Relaxed structures: I41/amd YVO4(100) on R-3m GeSb2Te4(0001)

2 cells of YVO4(100) on 6 of GeSb2Te4(0001), with [010] along [10-10]; the film is strained by +3.9% and +1.7% in the plane and −1.2% along its normal. The learned potential PET-MAD placed the film on the substrate, for up to three pairs of terminations. DFT then relaxed up to 6 Å on each side of the interface, with the rest of the substrate held and the rest of the film rigid, and the same atoms of each slab alone.

The interface (12 Ge, 96 O, 24 Sb, 48 Te, 24 V and 24 Y atoms), relaxed in r2SCAN+rVV10:
228
Lattice="0 7.3783 0 -12.7795 0 0 0 0 60.48" pbc="T T F"
Te -12.777 2.46 6.796
Te -8.518 2.46 6.796
Te -4.258 2.46 6.796
Te -10.648 6.149 6.796
Te -6.388 6.149 6.796
Te -2.128 6.149 6.796
Sb -10.644 1.232 8.495
Sb -6.384 1.232 8.495
Sb -2.124 1.232 8.495
Sb -12.774 4.921 8.495
Sb -8.514 4.921 8.495
Sb -4.254 4.921 8.495
Te -12.778 0.002 10.505
Te -8.518 0.002 10.505
Te -4.258 0.002 10.505
Te -10.648 3.692 10.505
Te -6.388 3.692 10.505
Te -2.129 3.692 10.505
Ge -8.52 2.459 12.162
Ge -4.26 2.459 12.162
Ge 0 2.459 12.162
Ge -10.65 6.149 12.162
Ge -6.39 6.149 12.162
Ge -2.13 6.149 12.162
Te -10.65 1.23 13.851
Te -6.39 1.23 13.851
Te -2.13 1.23 13.851
Te -8.52 4.919 13.851
Te -4.26 4.919 13.851
Te 0 4.919 13.851
Sb -8.52 0 15.859
Sb -4.26 0 15.859
Sb 0 0 15.859
Sb -10.65 3.689 15.859
Sb -6.39 3.689 15.859
Sb -2.13 3.689 15.859
Te -8.52 2.459 17.559
Te -4.26 2.459 17.559
Te 0 2.459 17.559
Te -10.65 6.149 17.559
Te -6.39 6.149 17.559
Te -2.13 6.149 17.559
Te -10.65 1.23 20.515
Te -6.39 1.23 20.515
Te -2.13 1.23 20.515
Te -8.52 4.919 20.515
Te -4.26 4.919 20.515
Te 0 4.919 20.515
Sb -8.52 0 22.214
Sb -4.26 0 22.214
Sb 0 0 22.214
Sb -10.65 3.689 22.214
Sb -6.39 3.689 22.214
Sb -2.13 3.689 22.214
Te -8.52 2.459 24.223
Te -4.26 2.459 24.223
Te 0 2.459 24.223
Te -10.65 6.149 24.223
Te -6.39 6.149 24.223
Te -2.13 6.149 24.223
Ge -10.65 1.23 25.912
Ge -6.39 1.23 25.912
Ge -2.13 1.23 25.912
Ge -8.52 4.919 25.912
Ge -4.26 4.919 25.912
Ge 0 4.919 25.912
Te -12.765 0.009 27.609
Te -8.536 0.006 27.594
Te -4.261 0.003 27.564
Te -10.651 3.692 27.563
Te -6.374 3.695 27.593
Te -2.144 3.698 27.612
Sb -12.773 2.446 29.591
Sb -8.528 2.449 29.592
Sb -4.255 2.489 29.616
Sb -6.383 6.14 29.593
Sb -2.137 6.133 29.587
Sb -10.656 6.178 29.616
Te -10.641 1.232 31.26
Te -6.435 1.244 31.313
Te -2.093 1.261 31.315
Te -8.479 4.933 31.316
Te -4.266 4.923 31.258
Te -0.039 4.947 31.312
O -3.971 2.959 33.686
O -10.356 3.134 33.681
O -11.014 6.653 33.686
O -4.628 6.82 33.681
O -8.753 0.687 34.769
O -12.615 1.712 34.763
O -6.231 4.375 34.77
O -2.369 5.399 34.762
O -2.337 0.678 34.899
O -6.254 1.717 34.904
V -5.127 3.035 34.889
V -11.515 3.053 34.884
O -12.647 4.369 34.898
O -8.73 5.408 34.905
V -9.857 6.726 34.89
V -3.469 6.74 34.884
Y -1.978 3.031 34.958
Y -8.365 3.054 34.961
Y -6.619 6.741 34.962
Y -0.227 6.723 34.959
O -10.397 3.004 36.222
O -4.005 3.082 36.225
O -4.587 6.69 36.222
O -10.979 6.772 36.225
O -1.42 3.02 37.117
O -7.811 3.055 37.119
O -7.173 6.743 37.12
O -0.785 6.708 37.118
O -9.387 0.685 38.42
O -3.003 0.674 38.408
O -11.987 1.698 38.419
O -5.592 1.709 38.407
Y -9.865 3.039 38.41
V -6.664 3.042 38.414
Y -3.474 3.033 38.411
V -0.274 3.031 38.414
O -11.982 4.364 38.41
O -5.598 4.375 38.423
O -9.392 5.399 38.41
O -2.997 5.388 38.422
Y -11.51 6.723 38.412
V -8.321 6.731 38.415
Y -5.119 6.728 38.411
V -1.931 6.72 38.414
O -7.776 3.034 39.721
O -1.386 3.034 39.721
O -7.209 6.728 39.722
O -0.819 6.728 39.722
O -10.396 3.032 40.611
O -4.006 3.032 40.611
O -10.978 6.729 40.613
O -4.588 6.729 40.613
O -8.8 0.696 41.923
O -2.41 0.696 41.923
O -12.571 1.687 41.922
O -6.181 1.687 41.922
V -11.515 3.035 41.92
Y -8.32 3.036 41.922
V -5.126 3.035 41.92
Y -1.93 3.036 41.922
O -12.573 4.383 41.919
O -6.184 4.383 41.919
O -8.805 5.375 41.919
O -2.415 5.375 41.919
V -9.858 6.727 41.92
Y -6.663 6.724 41.921
V -3.468 6.727 41.92
Y -0.274 6.724 41.921
O -10.403 3.038 43.232
O -4.014 3.038 43.232
O -10.971 6.723 43.231
O -4.581 6.723 43.231
O -7.783 3.04 44.123
O -1.393 3.04 44.123
O -7.201 6.721 44.122
O -0.811 6.721 44.122
O -9.379 0.693 45.429
O -2.989 0.693 45.429
O -12 1.686 45.429
O -5.61 1.686 45.429
Y -9.858 3.035 45.431
V -6.663 3.038 45.431
Y -3.468 3.035 45.431
V -0.273 3.038 45.431
O -11.995 4.385 45.433
O -5.605 4.385 45.433
O -9.376 5.376 45.432
O -2.986 5.376 45.432
Y -11.515 6.725 45.432
V -8.32 6.724 45.43
Y -5.125 6.725 45.432
V -1.931 6.724 45.43
O -7.776 3.034 46.741
O -1.386 3.034 46.741
O -7.209 6.728 46.742
O -0.819 6.728 46.742
O -10.396 3.032 47.632
O -4.006 3.032 47.632
O -10.978 6.729 47.633
O -4.588 6.729 47.633
O -8.786 0.676 48.942
O -2.397 0.676 48.942
O -12.584 1.705 48.94
O -6.194 1.705 48.94
V -11.513 3.034 48.935
V -5.123 3.034 48.935
O -12.588 4.363 48.936
O -6.198 4.363 48.936
O -8.787 5.395 48.934
O -2.397 5.395 48.934
V -9.859 6.725 48.936
V -3.469 6.725 48.936
Y -8.303 3.036 48.956
Y -1.913 3.036 48.956
Y -6.679 6.725 48.955
Y -0.289 6.725 48.955
O -10.363 3.037 50.227
O -3.973 3.037 50.227
O -11.009 6.72 50.227
O -4.619 6.72 50.227
O -7.78 3.035 51.146
O -1.39 3.035 51.146
O -7.2 6.719 51.145
O -0.81 6.719 51.145
Y -9.802 3.032 52.376
Y -3.412 3.032 52.376
Y -11.57 6.721 52.377
Y -5.18 6.721 52.377
V -6.663 3.034 52.505
V -0.274 3.034 52.505
V -8.317 6.722 52.504
V -1.928 6.722 52.504
O -9.444 0.669 52.551
O -3.054 0.669 52.551
O -11.927 1.707 52.552
O -5.537 1.707 52.552
O -11.927 4.36 52.557
O -5.537 4.36 52.557
O -9.441 5.396 52.554
O -3.052 5.396 52.554
O -7.837 3.031 53.682
O -1.448 3.031 53.682
O -7.144 6.725 53.682
O -0.754 6.725 53.682

The strained slab of I41/amd YVO4(100) alone (96 O, 24 V and 24 Y atoms), relaxed in r2SCAN+rVV10:
144
Lattice="0 7.3783 0 -12.7795 0 0 0 0 33.6" pbc="T T F"
O -10.342 3.029 6.795
O -3.952 3.028 6.794
O -11.033 6.716 6.795
O -4.643 6.716 6.795
O -8.738 0.667 7.928
O -2.349 0.667 7.929
O -12.637 1.699 7.928
O -6.246 1.698 7.929
O -12.637 4.356 7.929
O -6.248 4.355 7.928
O -8.738 5.389 7.93
O -2.347 5.389 7.928
V -11.513 3.027 7.977
V -5.123 3.027 7.977
V -9.862 6.717 7.977
V -3.472 6.717 7.977
Y -8.379 3.027 8.094
Y -1.989 3.028 8.094
Y -6.607 6.716 8.095
Y -0.217 6.716 8.095
O -10.407 3.027 9.337
O -4.018 3.029 9.337
O -10.968 6.717 9.337
O -4.578 6.715 9.337
O -7.816 3.029 10.246
O -1.426 3.028 10.246
O -7.17 6.717 10.247
O -0.78 6.716 10.247
O -9.391 0.672 11.538
O -3.001 0.671 11.537
O -11.986 1.696 11.538
O -5.596 1.697 11.538
Y -9.873 3.028 11.527
V -6.666 3.029 11.539
Y -3.483 3.028 11.527
V -0.276 3.028 11.539
O -11.986 4.361 11.54
O -5.597 4.361 11.54
O -9.39 5.385 11.54
O -3 5.385 11.54
Y -11.503 6.718 11.527
V -8.32 6.718 11.539
Y -5.113 6.718 11.527
V -1.931 6.718 11.539
O -7.778 3.027 12.845
O -1.388 3.027 12.845
O -7.21 6.72 12.846
O -0.82 6.72 12.846
O -10.398 3.025 13.735
O -4.008 3.025 13.735
O -10.979 6.722 13.737
O -4.59 6.722 13.737
O -8.801 0.689 15.047
O -2.411 0.689 15.047
O -12.573 1.68 15.046
O -6.183 1.68 15.046
V -11.517 3.028 15.044
Y -8.321 3.029 15.046
V -5.127 3.028 15.044
Y -1.932 3.029 15.046
O -12.575 4.375 15.043
O -6.185 4.375 15.043
O -8.807 5.368 15.043
O -2.417 5.368 15.043
V -9.859 6.72 15.044
Y -6.665 6.717 15.045
V -3.47 6.72 15.044
Y -0.275 6.717 15.045
O -10.405 3.031 16.356
O -4.015 3.031 16.356
O -10.973 6.716 16.355
O -4.583 6.716 16.355
O -7.785 3.033 17.247
O -1.395 3.033 17.247
O -7.203 6.714 17.245
O -0.813 6.714 17.245
O -9.38 0.686 18.553
O -2.99 0.686 18.553
O -12.001 1.679 18.553
O -5.612 1.679 18.553
Y -9.86 3.028 18.555
V -6.665 3.03 18.555
Y -3.47 3.028 18.555
V -0.275 3.03 18.555
O -11.996 4.378 18.557
O -5.606 4.378 18.557
O -9.378 5.369 18.556
O -2.988 5.369 18.556
Y -11.516 6.718 18.556
V -8.322 6.717 18.554
Y -5.127 6.718 18.556
V -1.932 6.717 18.554
O -7.778 3.027 19.865
O -1.388 3.027 19.865
O -7.21 6.72 19.866
O -0.82 6.72 19.866
O -10.398 3.025 20.756
O -4.008 3.025 20.756
O -10.979 6.722 20.757
O -4.59 6.722 20.757
O -8.788 0.669 22.066
O -2.398 0.669 22.066
O -12.586 1.698 22.064
O -6.196 1.698 22.064
V -11.514 3.027 22.059
Y -8.305 3.029 22.079
V -5.125 3.027 22.059
Y -1.915 3.029 22.079
O -12.589 4.356 22.06
O -6.2 4.356 22.06
O -8.788 5.388 22.058
O -2.398 5.388 22.058
V -9.861 6.718 22.059
Y -6.68 6.718 22.079
V -3.471 6.718 22.059
Y -0.29 6.718 22.079
O -10.365 3.03 23.351
O -3.975 3.03 23.351
O -11.01 6.713 23.351
O -4.62 6.713 23.351
O -7.782 3.028 24.27
O -1.392 3.028 24.27
O -7.201 6.712 24.269
O -0.812 6.712 24.269
Y -9.803 3.025 25.5
Y -3.414 3.025 25.5
Y -11.572 6.714 25.501
Y -5.182 6.714 25.501
V -6.665 3.027 25.629
V -0.275 3.027 25.629
V -8.319 6.715 25.628
V -1.929 6.715 25.628
O -9.445 0.661 25.675
O -3.056 0.661 25.675
O -11.929 1.7 25.676
O -5.539 1.7 25.676
O -11.928 4.353 25.681
O -5.539 4.353 25.681
O -9.443 5.388 25.678
O -3.053 5.388 25.678
O -7.839 3.024 26.806
O -1.449 3.024 26.806
O -7.145 6.718 26.806
O -0.756 6.718 26.806
